Relaxed structures: amorphous Al95Ti5 oxide

A learned potential made each cell by melting and quenching, and DFT then relaxed it at 0 K.

A cell of the glass, with its volume free (Al38O61Ti2), relaxed in r2SCAN+rVV10:
101
Lattice="10.3196 0 0 0 10.3196 0 0 0 10.3196" pbc="T T T"
Al 7.115 9.63 -0.001
O 5.731 0.646 0.198
Al 3.433 3.498 0.226
O 9.778 4.74 0.409
O 1.738 3.385 0.62
Al 8.302 3.695 0.634
O 8.499 0.335 0.709
Al 7.166 6.849 0.701
O 10.059 8.194 0.705
O 4.979 3.674 1.042
O 5.499 6.243 1.022
Al 10.062 6.496 1.006
O 1.848 9.772 0.974
Al 10.211 9.87 1.161
Al 4.089 7.296 1.28
Al 5.674 1.872 1.533
O 6.874 8.529 1.482
O 7.208 2.713 1.581
O 9.543 2.728 1.861
O 8.421 6.32 1.896
Ti 0.647 3.826 2.037
O 4.294 8.894 2.034
O 4.007 1.426 2.104
Al 3.087 10.197 2.1
O 0.774 5.78 2.317
Al 8.364 1.412 2.395
O 3.533 6.052 2.363
Al 4.985 4.943 2.5
O 6.565 0.648 2.725
Al 5.913 9.308 2.668
O 9.585 10.156 2.916
O 1.637 3.065 3.209
Al 2.105 6.404 3.307
Al 3.117 2.152 3.516
O 4.203 3.696 3.532
O 2.432 0.41 3.625
Al 8.086 6.136 3.606
O 6.294 5.687 3.675
O 1.968 8.055 3.682
O 8.084 2.002 4.111
O 5.9 9.291 4.378
O 8.817 7.49 4.541
Al 9.405 9.235 4.481
Al 6.843 0.706 4.602
O 2.483 5.456 4.691
Al 2.16 9.39 4.715
O 8.698 4.931 4.792
Al 3.54 4.056 5.201
O 3.051 2.32 5.319
Al 8.788 3.146 5.261
O 8.151 10.065 5.443
O 5.527 1.462 5.474
Al 5.817 5.788 5.46
O 4.627 7.015 5.618
O 0.601 9.515 5.573
O 0.075 2.881 5.768
Al 5.076 8.661 5.785
O 3.549 9.65 5.848
O 5.139 4.247 5.94
Al 8.892 6.253 6.154
Al 3.811 1.043 6.318
Al 2.01 5.859 6.301
O 0.36 6.426 6.345
O 7.605 2.96 6.605
O 7.126 6.269 6.561
Al 5.814 2.795 6.791
Al 1.441 2.863 6.768
O 2.533 4.263 6.779
O 6.321 8.841 7.052
Al 0.744 0.016 7.164
Al 8.05 9.677 7.2
O 2.016 1.209 7.282
O 8.98 8.007 7.387
O 9.498 0.518 7.62
O 2.438 6.957 7.575
O 4.761 1.617 7.692
O 9.03 5.041 7.783
Al 6.646 7.357 7.951
Ti 0.382 7.463 7.956
Al 7.789 3.831 8.14
O 6.058 3.733 8.413
O 1.142 9.084 8.419
O 0.871 3.271 8.487
O 5.28 6.445 8.586
O 7.5 0.072 8.752
Al 3.538 6.453 8.813
Al 10.251 4.658 9.007
O 3.79 9.631 9.016
Al 4.536 0.819 9.215
Al 8.954 1.045 9.282
O 0.529 6.326 9.338
O 8.577 2.81 9.379
O 3.701 4.862 9.539
O 7.27 7.869 9.545
Al 1.486 2.086 9.64
Al 5.573 4.923 9.664
Al 2.37 9.043 9.742
O 3.252 1.922 9.787
O 0.296 0.905 10.048
O 7.308 5.074 10.182
O 3.027 7.441 10.219

A cell of the glass, with its volume free (Al38O61Ti2), relaxed in r2SCAN+rVV10:
101
Lattice="10.2165 0 0 0 10.2165 0 0 0 10.2165" pbc="T T T"
O 8.064 0.421 0.12
O 0.238 1.693 0.051
O 2.763 0.282 0.389
O 3.431 3.007 0.367
Al 9.795 3.382 0.382
O 7.129 5.656 0.541
O 2.183 6.989 0.466
Al 6.904 3.918 0.594
O 6.911 8.246 0.69
Al 8.565 8.893 0.744
O 9.394 7.146 0.84
O 8.163 2.812 1.144
O 9.726 4.589 1.771
O 4.849 7.091 1.839
Al 8.264 1.132 1.888
O 5.623 3.974 1.922
Al 3.559 3.499 2.048
Al 5.85 8.515 2.023
Al 2.843 6.825 2.121
Al 3.07 10.012 2.09
Al 9.907 6.29 2.283
O 8.784 9.649 2.325
O 4.806 9.877 2.352
O 3.555 5.204 2.61
Al 5.304 5.598 2.624
O 6.799 1.271 2.945
O 1.334 6.235 2.924
O 1.999 3.281 3.03
O 2.748 8.426 2.966
O 9.54 1.933 3.066
O 4.284 2.295 3.156
Al 9.13 3.656 3.193
O 2.077 0.652 3.297
Al 6.049 2.816 3.313
O 7.504 3.952 3.648
O 9.034 7.099 3.585
O 6.717 8.694 3.553
Al 5.831 0.012 3.906
Al 1.539 4.746 3.886
Al 8.474 8.789 3.936
Al 0.435 0.954 4.008
Al 2.8 2.07 4.146
O 5.846 5.807 4.244
O 9.999 4.727 4.354
O 9.842 9.779 4.611
Al 3.051 8.733 4.729
O 4.466 9.728 5.001
O 5.909 2.926 5.102
Al 9.384 6.286 5.139
O 1.152 1.989 5.286
Al 6.934 4.526 5.321
O 3.426 7.099 5.43
O 6.731 0.299 5.468
O 2.251 4.679 5.495
O 3.501 2.314 5.732
Al 5.047 6.428 5.688
O 0.583 7.021 5.936
O 8.59 8.229 5.911
O 1.869 9.304 5.88
Al 7.041 1.859 6.143
O 7.944 5.839 6.054
Al 0.063 8.898 6.119
O 8.069 3.295 6.229
Al 2.123 6.239 6.276
O 5.434 4.909 6.524
O 5.809 7.804 6.477
Al 4.787 3.208 6.588
Al 5.427 9.648 6.639
Ti 1.989 2.8 6.767
Al 7.455 7.365 6.937
O 5.825 1.972 7.388
O 0.465 3.89 7.379
O 0.172 9.896 7.594
Al 2.068 9.884 7.572
Al 8.998 3.343 7.705
O 3.916 9.975 7.667
O 3.53 3.524 7.869
O 2.414 5.963 7.993
O 6.636 9.827 7.999
O 1.936 1.49 8.158
O 8.598 1.699 8.166
Al 1.03 5.029 8.649
O 7.422 6.945 8.643
O 2.156 8.454 8.704
O 10.21 6.436 8.873
Ti 6.641 1.094 9.008
Al 9.613 0.51 9.095
Al 3.304 6.993 9.227
Al 4.422 3.911 9.349
O 8.824 4.271 9.261
Al 4.097 9.811 9.444
O 6.042 3.249 9.497
O 4.591 5.684 9.584
O 4.647 8.126 9.559
Al 8.605 6.071 9.692
Al 0.803 7.808 9.74
Al 1.995 2.036 9.933
O 1.208 3.891 9.944
Al 6.02 6.939 9.913
O 5.294 0.698 10.043
O 10.014 9.206 9.976
